Relaxed point defects in Ti3Ni2Zn (Fd-3m)

Each is one defect in a periodic cell, named by the atoms that it adds and removes. Nearby atoms may have rearranged, and its site needn't be the most stable one. Unless it was free, the lattice is the bulk crystal's, which may come from another functional.

One interstitial H atom (HNi16Ti24Zn8, net moment 8 μB), relaxed in r2SCAN with the lattice free:
49
Lattice="-5.521 -0.0243 5.521 5.5436 0 5.5436 0.0243 11.0484 -0.0243" pbc="T T T"
Ti -0.739 1.369 1.34
Ti -1.383 4.145 1.984
Ni 0.403 5.898 2.342
Zn 0.023 8.281 2.722
Zn 2.773 5.509 2.752
Ni -2.323 8.685 3.119
Ni -0.357 10.665 3.102
Ti 1.405 1.369 3.484
Ti -1.365 2.007 4.11
Ti -3.515 4.132 4.115
Ti 0.761 4.145 4.128
Ti -1.366 6.295 4.111
Ti 2.043 9.647 4.094
Ti -4.129 1.358 4.729
Ti 1.395 6.915 4.742
Ni 3.155 5.14 5.134
Ni -0.374 8.685 5.068
Ni -2.327 10.649 5.072
Zn 0.029 0.005 5.497
Zn 2.783 2.757 5.506
Zn 5.536 5.509 5.515
Zn -2.737 8.269 5.482
Ni 2.41 0.375 5.878
Ni 0.403 2.378 5.884
Ni -3.148 5.89 5.893
Ni -5.101 7.853 5.897
Ti 4.195 9.647 6.245
Ti -1.37 4.132 6.26
Ti -1.984 1.358 6.874
Ti -4.134 3.483 6.879
Ti 1.39 4.785 6.899
Ti -0.779 6.883 6.869
Ti 3.546 6.915 6.893
Ti 1.425 9.068 6.863
Ti -4.109 10.243 6.854
Ti -1.351 9.655 7.441
Ni -3.152 7.853 7.846
Ni 0.421 0.402 7.868
Ni 2.404 2.378 7.886
Zn 2.792 0.005 8.259
Zn 0.022 2.745 8.266
H 0.034 8.269 8.254
Ni -2.36 3.112 8.647
Ni -0.376 5.087 8.665
Ti 1.419 6.883 9.068
Ti -1.345 0.705 9.634
Ti -1.357 7.471 9.645
Ti 0.848 9.655 9.639
Ni -0.358 3.112 10.649
